Relaxed crystal structures

CaGa2 (P63/mmc), relaxed in r2SCAN:
{"group": "P6_3/mmc", "cell": {"a": 4.443, "c": 7.366}, "sites": [["Ca", "2b", 0, 0, 0.25], ["Ga", "4f", "1/3", "2/3", 0.0432]]}

CaBeGe (P4/nmm), relaxed in r2SCAN:
{"group": "P4/nmm", "origin": 2, "cell": {"a": 4.069, "c": 6.747}, "sites": [["Be", "2a", 0.75, 0.25, 0], ["Ge", "2c", 0.25, 0.25, 0.1996], ["Ca", "2c", 0.25, 0.25, 0.6827]]}

CaHgPb (P63mc), relaxed in r2SCAN:
{"group": "P6_3mc", "cell": {"a": 4.929, "c": 7.969}, "sites": [["Ca", "2a", 0, 0, 0.25], ["Hg", "2b", "1/3", "2/3", 0.0698], ["Pb", "2b", "1/3", "2/3", 0.4633]]}

CaBiH (P4/nmm), relaxed in r2SCAN:
{"group": "P4/nmm", "origin": 2, "cell": {"a": 4.341, "c": 7.139}, "sites": [["H", "2a", 0.75, 0.25, 0], ["Ca", "2c", 0.25, 0.25, 0.1339], ["Bi", "2c", 0.25, 0.25, 0.5737]]}

CaBiH (P4/nmm), relaxed in r2SCAN:
{"group": "P4/nmm", "origin": 2, "cell": {"a": 4.456, "c": 7.378}, "sites": [["H", "2a", 0.75, 0.25, 0], ["Ca", "2c", 0.25, 0.25, 0.1533], ["Bi", "2b", 0.75, 0.25, 0.5]]}

Ca2C (C2/m), relaxed in r2SCAN:
{"group": "C2/m", "cell": {"a": 7.134, "b": 3.785, "c": 13.409, "beta": 100.74}, "sites": [["C", "4i", 0.0822, 0, 0.0288], ["Ca", "4i", 0.4142, 0, 0.1177], ["Ca", "4i", 0.8045, 0, 0.3782]]}

Ca2ZnAl2Si (P-6m2), relaxed in r2SCAN:
{"group": "P-6m2", "cell": {"a": 4.268, "c": 8.724}, "sites": [["Ca", "2g", 0, 0, 0.2597], ["Si", "1c", "1/3", "2/3", 0], ["Al", "1e", "2/3", "1/3", 0], ["Zn", "1d", "1/3", "2/3", 0.5], ["Al", "1f", "2/3", "1/3", 0.5]]}

CaBeC (P63/mmc), relaxed in r2SCAN:
{"group": "P6_3/mmc", "cell": {"a": 3.332, "c": 7.708}, "sites": [["Ca", "2a", 0, 0, 0], ["Be", "2c", "1/3", "2/3", 0.25], ["C", "2d", "1/3", "2/3", 0.75]]}

Ca2ZnGa2Si (P-6m2), relaxed in r2SCAN:
{"group": "P-6m2", "cell": {"a": 4.219, "c": 8.54}, "sites": [["Ca", "2g", 0, 0, 0.2569], ["Ga", "1c", "1/3", "2/3", 0], ["Ga", "1e", "2/3", "1/3", 0], ["Zn", "1d", "1/3", "2/3", 0.5], ["Si", "1f", "2/3", "1/3", 0.5]]}

Ca3HgC2 (P4/mmm), relaxed in r2SCAN:
{"group": "P4/mmm", "cell": {"a": 3.737, "c": 9.815}, "sites": [["C", "2g", 0, 0, 0.0655], ["Ca", "2g", 0, 0, 0.3171], ["Ca", "1c", 0.5, 0.5, 0], ["Hg", "1d", 0.5, 0.5, 0.5]]}
